Relaxed structures: Fm-3m TbN(100) on Fm-3m KF(100)

5 cells of TbN(100) on 4 of KF(100), with [031] along [011]; the film is strained by −4.0% and −4.0% in the plane and +1.9% along its normal. The learned potential PET-MAD placed the film on the substrate, for up to three pairs of terminations. DFT then relaxed up to 6 Å on each side of the interface, with the rest of the substrate held and the rest of the film rigid, and the same atoms of each slab alone.

The interface (28 F, 28 K, 45 N and 45 Tb atoms), relaxed in r2SCAN+rVV10:
146
Lattice="7.4622 0 0 0 7.4622 0 0 0 53.76" pbc="T T F"
K 0 0 7.419
K 3.731 0 7.419
F 1.865 1.864 7.442
F 5.596 1.864 7.442
K 0 3.731 7.419
K 3.731 3.731 7.419
F 1.865 5.595 7.442
F 5.596 5.595 7.442
F 0.004 0.005 10.053
F 3.735 0.005 10.053
K 1.875 1.873 10.066
K 5.606 1.873 10.066
F 0.004 3.737 10.053
F 3.735 3.737 10.053
K 1.875 5.604 10.066
K 5.606 5.604 10.066
K 0 0 12.709
K 3.731 0 12.709
F 1.866 1.866 12.709
F 5.597 1.866 12.709
K 0 3.731 12.709
K 3.731 3.731 12.709
F 1.866 5.597 12.709
F 5.597 5.597 12.709
F 0 0 15.348
F 3.731 0 15.348
K 1.866 1.866 15.348
K 5.597 1.866 15.348
F 0 3.731 15.348
F 3.731 3.731 15.348
K 1.866 5.597 15.348
K 5.597 5.597 15.348
K 0 0 17.986
K 3.731 0 17.986
F 1.866 1.866 17.986
F 5.597 1.866 17.986
K 0 3.731 17.986
K 3.731 3.731 17.986
F 1.866 5.597 17.986
F 5.597 5.597 17.986
K 1.872 1.883 20.579
K 5.597 1.867 20.578
F 3.749 3.781 20.628
F 3.719 7.432 20.627
F 7.459 3.792 20.658
K 1.879 5.591 20.666
K 5.589 5.621 20.667
F 0.012 7.42 20.658
F 1.854 1.864 23.046
F 5.619 1.906 23.043
K 3.605 0.072 23.321
K 7.401 0.068 23.319
K 0.081 3.681 23.32
K 3.873 3.714 23.326
F 1.984 5.4 23.742
F 5.484 5.847 23.737
Tb 2.2 4.946 26.195
Tb 5.258 6.363 26.206
N 4.45 4.153 26.432
N 3.006 7.155 26.428
Tb 0.761 0.457 26.513
N 5.979 1.149 26.47
Tb 3.729 1.923 26.48
N 1.478 2.701 26.468
Tb 6.695 3.395 26.515
N 7.461 5.657 26.474
N 0.751 0.437 28.831
N 3.728 1.924 28.821
N 6.707 3.413 28.831
Tb 4.453 4.196 28.844
Tb 3.003 7.115 28.843
Tb 5.955 1.15 28.886
Tb 1.502 2.7 28.885
N 2.234 4.917 28.911
Tb 7.461 5.656 28.859
N 5.224 6.394 28.902
Tb 0.744 0.433 31.375
N 5.967 1.179 31.375
Tb 3.729 1.925 31.375
N 1.49 2.671 31.375
Tb 6.714 3.418 31.375
N 4.475 4.164 31.375
Tb 2.236 4.91 31.375
N 7.46 5.656 31.375
Tb 5.221 6.403 31.375
N 2.983 7.149 31.375
N 0.744 0.433 33.879
Tb 5.967 1.179 33.879
N 3.729 1.925 33.879
Tb 1.49 2.671 33.879
N 6.714 3.418 33.879
Tb 4.475 4.164 33.879
N 2.236 4.91 33.879
Tb 7.46 5.656 33.879
N 5.221 6.403 33.879
Tb 2.983 7.149 33.879
Tb 0.744 0.433 36.383
N 5.967 1.179 36.383
Tb 3.729 1.925 36.383
N 1.49 2.671 36.383
Tb 6.714 3.418 36.383
N 4.475 4.164 36.383
Tb 2.236 4.91 36.383
N 7.46 5.656 36.383
Tb 5.221 6.403 36.383
N 2.983 7.149 36.383
N 0.744 0.433 38.887
Tb 5.967 1.179 38.887
N 3.729 1.925 38.887
Tb 1.49 2.671 38.887
N 6.714 3.418 38.887
Tb 4.475 4.164 38.887
N 2.236 4.91 38.887
Tb 7.46 5.656 38.887
N 5.221 6.403 38.887
Tb 2.983 7.149 38.887
Tb 0.744 0.433 41.391
N 5.967 1.179 41.391
Tb 3.729 1.925 41.391
N 1.49 2.671 41.391
Tb 6.714 3.418 41.391
N 4.475 4.164 41.391
Tb 2.236 4.91 41.391
N 7.46 5.656 41.391
Tb 5.221 6.403 41.391
N 2.983 7.149 41.391
N 0.743 0.432 43.887
Tb 5.969 1.178 43.877
N 3.727 1.925 43.887
Tb 1.492 2.67 43.877
N 6.712 3.417 43.887
Tb 4.477 4.162 43.877
N 2.235 4.91 43.887
Tb -0.001 5.655 43.877
N 5.22 6.402 43.887
Tb 2.984 7.147 43.877
Tb 0.743 0.429 46.313
N 5.966 1.176 46.252
Tb 3.728 1.922 46.313
N 1.489 2.668 46.252
Tb 6.713 3.414 46.313
N 4.474 4.16 46.252
Tb 2.236 4.907 46.313
N 7.459 5.653 46.252
Tb 5.221 6.399 46.313
N 2.982 7.145 46.252

The strained slab of Fm-3m TbN(100) alone (45 N and 45 Tb atoms), relaxed in r2SCAN+rVV10:
90
Lattice="7.4622 0 0 0 7.4622 0 0 0 33.6" pbc="T T F"
Tb 0.747 0.453 6.838
Tb 3.732 1.945 6.838
Tb 6.717 3.437 6.838
Tb 2.239 4.93 6.838
Tb 5.224 6.422 6.838
N 5.97 1.198 6.916
N 1.493 2.691 6.916
N 4.478 4.183 6.916
N 0.001 5.676 6.916
N 2.985 7.168 6.916
N 0.747 0.452 9.262
Tb 5.971 1.199 9.29
N 3.732 1.945 9.262
Tb 1.493 2.691 9.29
N 6.717 3.437 9.262
Tb 4.478 4.184 9.29
N 2.239 4.93 9.262
Tb 0.001 5.676 9.29
N 5.224 6.422 9.262
Tb 2.986 7.169 9.29
Tb 0.747 0.453 11.794
N 5.971 1.199 11.794
Tb 3.732 1.946 11.794
N 1.493 2.692 11.794
Tb 6.717 3.438 11.794
N 4.478 4.184 11.794
Tb 2.24 4.931 11.794
N 0.001 5.677 11.794
Tb 5.224 6.423 11.794
N 2.986 7.169 11.794
N 0.747 0.453 14.298
Tb 5.971 1.199 14.298
N 3.732 1.946 14.298
Tb 1.493 2.692 14.298
N 6.717 3.438 14.298
Tb 4.478 4.184 14.298
N 2.24 4.931 14.298
Tb 0.001 5.677 14.298
N 5.224 6.423 14.298
Tb 2.986 7.169 14.298
Tb 0.747 0.453 16.802
N 5.971 1.199 16.802
Tb 3.732 1.946 16.802
N 1.493 2.692 16.802
Tb 6.717 3.438 16.802
N 4.478 4.184 16.802
Tb 2.24 4.931 16.802
N 0.001 5.677 16.802
Tb 5.224 6.423 16.802
N 2.986 7.169 16.802
N 0.747 0.453 19.306
Tb 5.971 1.199 19.306
N 3.732 1.946 19.306
Tb 1.493 2.692 19.306
N 6.717 3.438 19.306
Tb 4.478 4.184 19.306
N 2.24 4.931 19.306
Tb 0.001 5.677 19.306
N 5.224 6.423 19.306
Tb 2.986 7.169 19.306
Tb 0.747 0.453 21.81
N 5.971 1.199 21.81
Tb 3.732 1.946 21.81
N 1.493 2.692 21.81
Tb 6.717 3.438 21.81
N 4.478 4.184 21.81
Tb 2.24 4.931 21.81
N 0.001 5.677 21.81
Tb 5.224 6.423 21.81
N 2.986 7.169 21.81
N 0.746 0.453 24.306
Tb 5.972 1.198 24.295
N 3.731 1.945 24.306
Tb 1.495 2.69 24.295
N 6.715 3.437 24.306
Tb 4.48 4.183 24.295
N 2.238 4.93 24.306
Tb 0.003 5.675 24.295
N 5.223 6.422 24.306
Tb 2.987 7.168 24.295
Tb 0.747 0.45 26.732
N 5.97 1.196 26.671
Tb 3.732 1.942 26.732
N 1.492 2.688 26.671
Tb 6.716 3.434 26.732
N 4.477 4.181 26.671
Tb 2.239 4.927 26.732
N 0 5.673 26.671
Tb 5.224 6.419 26.732
N 2.985 7.166 26.671
